Relaxed point defects in LaMn3Ti4O12 (Im-3)

Each is one defect in a periodic cell, named by the atoms that it adds and removes. Nearby atoms may have rearranged, and its site needn't be the most stable one. Unless it was free, the lattice is the bulk crystal's, which may come from another functional.

One O vacancy (La4Mn12O47Ti16, net moment 3.6 μB), relaxed in r2SCAN:
79
Lattice="0 7.5609 -7.5639 -7.5645 -7.5609 0 -15.129 -15.1219 15.1278" pbc="T T T"
O -2.415 3.785 -6.003
O -6.186 0.032 -5.362
O -3.83 1.545 -5.225
O -9.091 -2.302 -3.782
Mn -7.584 -0.363 -3.783
O -1.575 2.413 -3.778
O -3.785 1.562 -2.367
O -6.189 0.013 -2.222
Ti -9.411 -5.645 -1.908
Ti -5.668 -1.876 -1.878
Ti -5.656 1.838 -1.9
Ti -9.441 -1.934 -1.836
O -9.95 -3.774 -1.548
O -7.539 -5.358 -1.378
O -7.57 -2.208 -1.387
Mn -11.343 -7.552 0
O -12.872 -6.102 0
O -9.852 -6.093 0
Mn -11.338 -4.033 0
Mn -7.21 -3.795 0
O -5.343 -1.363 0
O -2.22 -1.373 0
La -0.045 -0.007 0
O -7.539 -5.358 1.378
O -7.57 -2.208 1.387
O -9.95 -3.774 1.548
O -5.274 -3.806 1.49
Ti -9.441 -1.934 1.836
Ti -1.933 -1.923 1.845
Ti -13.232 -9.437 1.878
Ti -13.22 -5.723 1.9
Ti -9.411 -5.645 1.908
Ti -5.737 -5.674 2.066
O -13.753 -7.548 2.222
O -9.042 -7.553 2.268
O -11.364 -9.101 2.351
O -11.349 -5.999 2.367
La -11.34 -11.314 3.799
O -16.655 -9.863 3.782
O -13.622 -9.848 3.789
Mn -15.149 -7.924 3.783
Mn -11.03 -7.559 3.781
O -9.139 -5.148 3.778
O -6.022 -5.117 3.817
Mn -15.147 -11.298 4.135
O -11.346 -9.106 5.195
O -11.394 -6.016 5.225
O -9.041 -7.546 5.3
O -13.751 -7.529 5.362
Ti -9.446 -5.659 5.645
Ti -13.186 -9.414 5.683
O -17.544 -11.337 6.003
O -15.14 -12.842 6.122
O -12.804 -11.313 6.069
O -15.129 -9.821 6.12
La -15.15 -15.112 7.564
Mn -18.954 -15.033 7.564
O -17.473 -13.642 7.564
Mn -18.959 -11.745 7.564
Mn -14.851 -11.335 7.564
O -9.817 -8.927 7.564
O -12.89 -8.822 7.564
O -15.14 -12.842 9.006
O -15.129 -9.821 9.008
O -12.804 -11.313 9.059
Ti -20.751 -16.975 9.445
Ti -17.01 -13.22 9.483
O -16.605 -15.107 9.828
O -18.91 -16.667 9.932
Mn -15.147 -11.298 10.992
La -18.905 -18.875 11.329
O -21.187 -17.409 11.339
Mn -18.595 -15.12 11.347
O -13.587 -12.678 11.311
O -18.929 -16.662 12.777
O -16.607 -15.114 12.86
Ti -13.301 -13.235 13.062
Ti -17.062 -17.045 13.282
O -20.403 -18.928 13.638
